Relaxed crystal structures

BaSn2As2 (R-3m), relaxed in r2SCAN+rVV10:
{"group": "R-3m", "cell": {"a": 4.289, "c": 27.501}, "sites": [["Ba", "3a", 0, 0, 0], ["Sn", "6c", 0, 0, 0.2076], ["As", "6c", 0, 0, 0.4109]]}

HgIn2SnAs4 (I-42m), relaxed in r2SCAN+rVV10:
{"group": "I-42m", "cell": {"a": 6.106, "c": 12.065}, "sites": [["Sn", "2a", 0, 0, 0], ["Hg", "2b", 0, 0, 0.5], ["In", "4d", 0, 0.5, 0.25], ["As", "8i", 0.248, 0.248, 0.1245]]}

HgGa2SnAs4 (I-4), relaxed in r2SCAN+rVV10:
{"group": "I-4", "cell": {"a": 5.866, "c": 11.663}, "sites": [["Ga", "2a", 0, 0, 0], ["Sn", "2b", 0, 0, 0.5], ["Ga", "2c", 0, 0.5, 0.25], ["Hg", "2d", 0, 0.5, 0.75], ["As", "8g", 0.2259, 0.2505, 0.1264]]}

AgInSn2As4 (I-4), relaxed in r2SCAN+rVV10:
{"group": "I-4", "cell": {"a": 6.064, "c": 11.975}, "sites": [["Sn", "2a", 0, 0, 0], ["In", "2b", 0, 0, 0.5], ["Sn", "2c", 0, 0.5, 0.25], ["Ag", "2d", 0, 0.5, 0.75], ["As", "8g", 0.2528, 0.2436, 0.129]]}

BaSn2As2 (P63/mmc), relaxed in r2SCAN+rVV10:
{"group": "P6_3/mmc", "cell": {"a": 4.255, "c": 18.524}, "sites": [["Ba", "2c", "1/3", "2/3", 0.25], ["Sn", "4f", "1/3", "2/3", 0.5608], ["As", "4e", 0, 0, 0.1328]]}

BaSn2As2 (P42mc), relaxed in r2SCAN+rVV10:
{"group": "P4_2mc", "cell": {"a": 8.257, "c": 9.221}, "sites": [["Ba", "2a", 0, 0, 0], ["Ba", "2c", 0, 0.5, 0.0225], ["Sn", "4e", 0.1696, 0.5, 0.6198], ["Sn", "4e", 0.3263, 0.5, 0.3544], ["As", "8f", 0.2225, 0.2273, 0.7552]]}
